Relaxed surfaces of SnCa2S4 (P-4)

Miller indices refer to the conventional cell with roughly a = 6.5 Å, c = 4.5 Å. A slab's termination, or an adsorbate's site, needn't be the most stable one. Unless it was free, the lattice is the bulk crystal's, which may come from another functional.

A (001) slab (8 Ca, 16 S and 4 Sn atoms), relaxed in r2SCAN+rVV10:
28
Lattice="6.7216 0 0 0 6.7216 0 0 0 29.7491" pbc="T T F"
S 1.69 1.204 7.539
S 5.032 5.518 7.539
Ca 0 3.361 7.867
Sn 0 0 8.698
Ca 3.361 0 9.57
S 5.439 1.824 9.718
S 1.283 4.898 9.718
S 1.823 1.222 11.765
Ca 0 3.361 11.777
S 4.899 5.5 11.765
Sn 0 0 12.787
S 5.49 1.819 13.81
S 1.232 4.903 13.81
Ca 3.361 0 13.858
S 1.819 1.232 15.939
Ca 0 3.361 15.891
S 4.903 5.49 15.939
Sn 0 0 16.963
Ca 3.361 0 17.973
S 5.5 1.823 17.985
S 1.222 4.899 17.985
S 1.824 1.283 20.031
S 4.898 5.439 20.031
Ca 0 3.361 20.179
Sn 0 0 21.051
Ca 3.361 0 21.882
S 5.518 1.69 22.21
S 1.204 5.032 22.21

A (101) slab (16 Ca, 32 S and 8 Sn atoms), relaxed in r2SCAN+rVV10 with the first 24 atoms held:
56
Lattice="7.9046 0 0 0 13.4432 0 0 0 29.1685" pbc="T T F"
Ca 3.786 3.361 12.144
Ca 3.786 10.082 12.144
Ca 7.828 0 12.289
Ca 7.828 6.722 12.289
Sn 4.378 0 13.1
Sn 4.378 6.722 13.1
S 2.307 5.48 13.233
S 2.307 12.202 13.233
S 5.948 4.891 13.278
S 5.948 11.612 13.278
S 3.836 1.831 14.584
S 3.836 8.552 14.584
S 7.61 1.242 14.844
S 7.61 7.963 14.844
Ca 5.975 3.361 15.681
Ca 5.975 10.082 15.681
Ca 2.112 0 15.826
Ca 2.112 6.722 15.826
Sn 6.567 0 16.638
Sn 6.567 6.722 16.638
S 0.232 4.891 16.815
S 4.496 5.48 16.771
S 0.232 11.612 16.815
S 4.496 12.202 16.771
S 2.999 1.303 7.628
S 3.041 8.067 7.694
S 6.761 9.574 7.824
Ca 5.867 11.961 8.374
Ca 5.633 7.329 8.681
Ca 1.801 3.448 8.844
Ca 1.312 10.049 8.783
S 0.085 5.614 9.407
Sn 2.185 6.827 9.504
Sn 2.416 0.184 9.606
S 0.252 12.493 9.634
S 3.845 5.071 9.729
S 3.6 11.515 9.716
S 1.62 1.948 11.12
S 1.634 8.533 11.144
S 5.257 1.122 11.181
S 5.465 8.018 11.37
S 5.946 1.797 18.127
S 6.064 8.469 18.185
S 1.756 0.945 18.523
S 2 7.866 18.472
Ca 0.353 10.078 19.114
Sn 0.893 5.894 19.221
Ca 4.395 6.46 19.37
Ca 4.197 13.191 19.378
Ca 0.197 2.783 19.818
S 2.567 4.476 20.001
S 6.547 11.877 20.116
S 6.797 5.377 20.324
Sn 0.723 13.078 20.442
S 2.386 11.349 20.49
S 0.4 1.315 22.012
